Relaxed crystal structures

CuSeO3 (Pnma), relaxed in r2SCAN+U+rVV10:
{"group": "Pnma", "cell": {"a": 5.968, "b": 7.269, "c": 5.264}, "sites": [["Cu", "4b", 0, 0, 0.5], ["Se", "4c", 0.0382, 0.25, 0.001], ["O", "4c", 0.0687, 0.25, 0.3315], ["O", "8d", 0.2015, 0.07, 0.9034]]}

Cu3O2F2 (P21/c), relaxed in r2SCAN+U+rVV10:
{"group": "P2_1/n", "cell": {"a": 2.96, "b": 9.597, "c": 5.298, "beta": 108.28}, "sites": [["Cu", "2a", 0, 0, 0], ["Cu", "4e", 0.2944, 0.302, -0.0698], ["O", "4e", 0.1444, 0.1756, 0.1808], ["F", "4e", 0.2412, 0.0736, 0.7223]]}

Cu3O4 (P21/c), relaxed in r2SCAN+U+rVV10:
{"group": "P2_1/n", "cell": {"a": 3.446, "b": 8.773, "c": 5.062, "beta": 98.88}, "sites": [["Cu", "2a", 0, 0, 0], ["Cu", "4e", 0.4293, 0.2693, -0.0088], ["O", "4e", 0.2048, 0.1496, 0.2346], ["O", "4e", 0.2202, 0.1125, 0.7575]]}

Cu2O(SeO4) (C2/c), relaxed in r2SCAN+U+rVV10:
{"group": "C2/c", "cell": {"a": 7.852, "b": 7.995, "c": 6.863, "beta": 121.91}, "sites": [["Cu", "4a", 0, 0, 0], ["Cu", "4c", 0.25, 0.25, 0], ["Se", "4e", 0, 0.3552, 0.25], ["O", "4e", 0, 0.8712, 0.25], ["O", "8f", 0.1049, 0.2211, 0.1574], ["O", "8f", 0.1782, 0.4685, 0.45]]}

Cu4O2(SeO4)F2 (C2), relaxed in r2SCAN+U:
{"group": "C2", "cell": {"a": 7.801, "b": 7.852, "c": 6.819, "beta": 123.84}, "sites": [["Cu", "4c", -0.0006, 0, 0.7417], ["Cu", "4c", 0.256, 0.2526, 0.7543], ["Se", "2a", 0, 0.3509, 0], ["O", "2a", 0, 0.8851, 0], ["O", "2b", 0, 0.1365, 0.5], ["O", "4c", 0.1235, 0.2141, 0.9287], ["O", "4c", 0.174, 0.4691, 0.2116], ["F", "4c", 0.8792, 0.7871, 0.5866]]}

Cu2O(SeO3) (Cc), relaxed in r2SCAN+U:
{"group": "Cc", "cell": {"a": 7.598, "b": 8.108, "c": 6.827, "beta": 124.59}, "sites": [["Cu", "4a", 0, 0.0013, 0], ["Cu", "4a", 0.258, 0.2554, 0.0039], ["Se", "4a", 0.9682, 0.351, 0.1981], ["O", "4a", 0.0179, 0.8817, 0.2619], ["O", "4a", 0.1324, 0.2088, 0.1809], ["O", "4a", 0.9116, 0.221, 0.3554], ["O", "4a", 0.149, 0.479, 0.4021]]}

Cu2O(SeO3) (Cc), relaxed in r2SCAN+U+rVV10:
{"group": "Cc", "cell": {"a": 7.568, "b": 8.065, "c": 6.796, "beta": 124.88}, "sites": [["Cu", "4a", 0, 0.0013, 0], ["Cu", "4a", 0.2591, 0.2547, 0.0052], ["Se", "4a", 0.966, 0.3528, 0.1958], ["O", "4a", 0.0187, 0.8822, 0.2624], ["O", "4a", 0.1332, 0.2098, 0.1826], ["O", "4a", 0.9088, 0.2211, 0.3523], ["O", "4a", 0.1473, 0.4811, 0.4039]]}

Cu2O(SeO3) (P41), relaxed in r2SCAN+U:
{"group": "P4_1", "cell": {"a": 5.57, "c": 10.87}, "sites": [["Cu", "4a", 0.7521, -0.0202, 0.1307], ["Cu", "4a", 0.7499, 0.4858, 0.125], ["Se", "4a", 0.2962, 0.7568, 0.9567], ["O", "4a", 0.725, 0.2256, 0.0057], ["O", "4a", 0.2401, 0.0672, 0.9693], ["O", "4a", 0.531, 0.7414, 0.0612], ["O", "4a", 0.0658, 0.6534, 0.0366]]}

CuO (R-3c), relaxed in r2SCAN+U+rVV10:
{"group": "R-3c", "cell": {"a": 8.725, "c": 6.938}, "sites": [["Cu", "18d", 0.5, 0, 0], ["O", "18e", 0.4058, 0, 0.25]]}

Cu2O(SeO4) (P41212), relaxed in r2SCAN+U+rVV10:
{"group": "P4_12_12", "cell": {"a": 5.617, "c": 11.699}, "sites": [["Cu", "8b", 0.7522, 0.5102, 0.1253], ["Se", "4a", 0.2807, 0.2807, 0], ["O", "4a", 0.7587, 0.7587, 0], ["O", "8b", 0.5581, 0.2635, 0.0497], ["O", "8b", 0.0772, 0.2588, 0.0979]]}
